Relaxed structures from a DFT study of O on As's site next to a vacancy of Ga in GaAs (F-43m)

They can include metastable forms, forms that only their symmetry keeps from distorting, and reference structures, such as a clean host or a free molecule. Many lattices were held, and may come from another functional. Learned potentials proposed many of the starting structures, and made any amorphous part.

A supercell with the defect (107 As, 107 Ga and 1 O atoms, charge -2), relaxed in r2SCAN:
215
Lattice="0 0 -17.0037 17.0042 0 0 0 -17.0043 0" pbc="T T T"
Ga 11.364 -17.001 -16.999
Ga 5.654 -11.35 -16.999
Ga 17.001 -11.365 -16.999
Ga 11.351 -5.653 -16.999
Ga 2.735 -14.242 -16.899
Ga 14.243 -2.733 -16.899
As 1.23 -15.737 -15.753
As 15.739 -1.228 -15.755
As 1.382 -4.127 -15.68
As 4.127 -1.382 -15.68
As 7.072 -15.589 -15.59
As 12.772 -15.585 -15.584
As 4.238 -12.765 -15.596
As 9.915 -12.754 -15.588
As 15.585 -12.772 -15.584
As 1.413 -9.922 -15.589
As 7.078 -9.917 -15.591
As 12.754 -9.915 -15.588
As 4.237 -7.071 -15.595
As 9.917 -7.077 -15.591
As 15.589 -7.073 -15.59
As 7.071 -4.238 -15.595
As 12.766 -4.238 -15.596
As 9.922 -1.413 -15.589
Ga 2.726 -16.893 -14.252
Ga 16.894 -2.725 -14.253
Ga 0.065 -14.241 -14.243
Ga 5.651 -14.169 -14.169
Ga 11.349 -14.184 -14.183
Ga 2.829 -11.35 -14.172
Ga 8.498 -11.336 -14.173
Ga 14.184 -11.349 -14.183
Ga 0.001 -8.494 -14.177
Ga 5.656 -8.494 -14.176
Ga 11.336 -8.498 -14.173
Ga 8.494 -5.656 -14.176
Ga 14.169 -5.651 -14.169
Ga 2.808 -5.583 -14.248
Ga 5.583 -2.809 -14.249
Ga 11.351 -2.829 -14.172
Ga 14.242 -0.064 -14.243
Ga 8.494 -0.001 -14.177
As 4.233 -15.597 -12.772
As 9.915 -15.588 -12.754
As 15.584 -15.584 -12.777
As 1.404 -12.763 -12.765
As 7.081 -12.753 -12.753
As 12.753 -12.754 -12.754
As 4.245 -9.917 -12.759
As 9.917 -9.918 -12.754
As 15.587 -9.915 -12.754
As 7.08 -7.08 -12.759
As 12.753 -7.081 -12.754
As 1.418 -7.041 -12.792
As 4.229 -4.229 -12.774
As 9.917 -4.245 -12.759
As 15.597 -4.233 -12.773
As 1.399 -1.399 -12.798
As 7.041 -1.419 -12.793
As 12.763 -1.404 -12.765
Ga 5.65 -16.996 -11.353
Ga 16.998 -16.998 -11.367
Ga 2.828 -14.172 -11.352
Ga 14.184 -14.184 -11.35
Ga 2.825 -8.485 -11.359
Ga 5.654 -5.654 -11.357
Ga 16.996 -5.65 -11.353
Ga 2.8 -2.8 -11.367
Ga 8.485 -2.825 -11.36
Ga 14.172 -2.828 -11.353
Ga 8.498 -14.173 -11.335
Ga 0.004 -11.342 -11.342
Ga 5.661 -11.336 -11.337
Ga 11.339 -11.34 -11.339
Ga 8.499 -8.499 -11.34
Ga 14.173 -8.498 -11.336
Ga 11.336 -5.661 -11.337
Ga 11.342 -0.004 -11.343
As 1.412 -15.588 -9.924
As 7.077 -15.591 -9.918
As 12.754 -15.588 -9.916
As 4.245 -12.758 -9.919
As 9.918 -12.754 -9.918
As 15.587 -12.754 -9.916
As 1.417 -9.916 -9.918
As 7.083 -9.92 -9.92
As 12.754 -9.918 -9.918
As 4.248 -7.082 -9.929
As 9.92 -7.084 -9.92
As 15.591 -7.077 -9.919
As 1.415 -4.243 -9.928
As 7.082 -4.248 -9.929
As 12.758 -4.245 -9.919
As 4.242 -1.415 -9.928
As 9.916 -1.417 -9.918
As 15.588 -1.412 -9.924
Ga 0.001 -14.177 -8.496
Ga 5.657 -14.175 -8.496
Ga 11.337 -14.173 -8.497
Ga 2.825 -11.359 -8.486
Ga 8.5 -11.34 -8.5
Ga 14.173 -11.337 -8.497
Ga -0.001 -8.497 -8.497
Ga 5.663 -8.505 -8.506
Ga 11.339 -8.5 -8.5
Ga 2.828 -5.665 -8.513
Ga 8.505 -5.663 -8.506
Ga 14.175 -5.657 -8.496
Ga 0.001 -2.825 -8.505
Ga 5.665 -2.828 -8.514
Ga 11.358 -2.825 -8.486
Ga 2.825 -0.001 -8.505
Ga 8.497 0.001 -8.497
Ga 14.177 -0.001 -8.496
As 4.237 -15.594 -7.073
As 9.919 -15.592 -7.076
As 15.589 -15.589 -7.074
As 7.081 -12.758 -7.081
As 12.754 -12.755 -7.08
As 4.248 -9.927 -7.084
As 9.92 -9.921 -7.084
As 15.592 -9.919 -7.077
As 1.418 -7.075 -7.076
As 7.088 -7.088 -7.089
As 12.758 -7.082 -7.082
As 4.259 -4.259 -7.1
As 9.927 -4.248 -7.084
As 15.594 -4.238 -7.073
As 1.416 -1.417 -7.08
As 7.074 -1.418 -7.076
As 1.419 -12.791 -7.044
As 12.791 -1.419 -7.044
Ga 11.353 -16.998 -5.65
Ga 8.497 -14.175 -5.657
Ga 5.656 -11.355 -5.656
Ga 16.997 -11.354 -5.65
Ga 11.338 -11.338 -5.66
Ga 2.829 -8.512 -5.667
Ga 8.506 -8.506 -5.664
Ga 14.175 -8.497 -5.657
Ga 5.672 -5.672 -5.673
Ga 11.355 -5.656 -5.656
Ga 2.849 -2.849 -5.685
Ga 8.511 -2.829 -5.667
Ga 2.811 -14.246 -5.586
Ga 14.171 -14.171 -5.648
Ga 0.001 -5.649 -5.649
Ga 14.246 -2.811 -5.586
Ga 0.001 -0.001 -5.64
Ga 5.648 -0.002 -5.649
As 4.26 -7.099 -4.261
As 7.099 -4.26 -4.261
As 7.071 -15.594 -4.239
As 12.773 -15.6 -4.232
As 4.231 -12.771 -4.232
As 9.92 -12.76 -4.244
As 15.6 -12.774 -4.231
As 1.416 -9.925 -4.246
As 7.083 -9.929 -4.249
As 12.759 -9.92 -4.244
As 9.928 -7.084 -4.249
As 15.594 -7.071 -4.239
As 1.447 -4.236 -4.237
As 12.771 -4.232 -4.232
As 4.236 -1.447 -4.237
As 9.925 -1.416 -4.246
As 1.385 -15.676 -4.13
As 15.676 -1.385 -4.13
Ga 5.685 -2.85 -2.85
Ga 5.585 -14.247 -2.812
Ga 11.354 -14.174 -2.827
Ga 2.804 -11.362 -2.805
Ga 8.487 -11.36 -2.825
Ga 14.174 -11.354 -2.827
Ga 0.001 -8.505 -2.826
Ga 5.667 -8.512 -2.83
Ga 11.36 -8.487 -2.825
Ga 2.849 -5.685 -2.85
Ga 8.512 -5.667 -2.83
Ga 14.246 -5.585 -2.812
Ga 11.362 -2.805 -2.805
Ga 8.504 -0.002 -2.826
Ga 14.251 -16.901 -2.724
Ga 16.901 -14.251 -2.724
Ga 0.267 -2.702 -2.704
Ga 2.701 -0.266 -2.704
O 1.754 -1.753 -1.755
As 4.129 -15.677 -1.386
As 9.923 -15.589 -1.413
As 1.405 -12.789 -1.405
As 7.043 -12.792 -1.42
As 12.768 -12.768 -1.401
As 4.245 -9.925 -1.417
As 9.918 -9.918 -1.417
As 15.589 -9.923 -1.413
As 1.417 -7.079 -1.418
As 7.076 -7.076 -1.419
As 12.792 -7.043 -1.42
As 4.236 -4.236 -1.448
As 9.925 -4.245 -1.417
As 15.676 -4.129 -1.386
As 7.079 -1.417 -1.418
As 12.789 -1.405 -1.405
As 15.75 -15.751 -1.221
Ga 2.702 -2.702 -0.268
Ga 14.244 -14.244 -0.059
Ga 8.496 -14.178 -0.002
Ga 11.344 -11.344 -0.004
Ga 2.826 -8.504 -0.002
Ga 8.498 -8.497 0
Ga 14.178 -8.496 -0.002
Ga 0.001 -5.641 -0.003
Ga 5.649 -5.649 -0.004
Ga 8.504 -2.826 -0.002
Ga 5.641 -0.001 -0.003
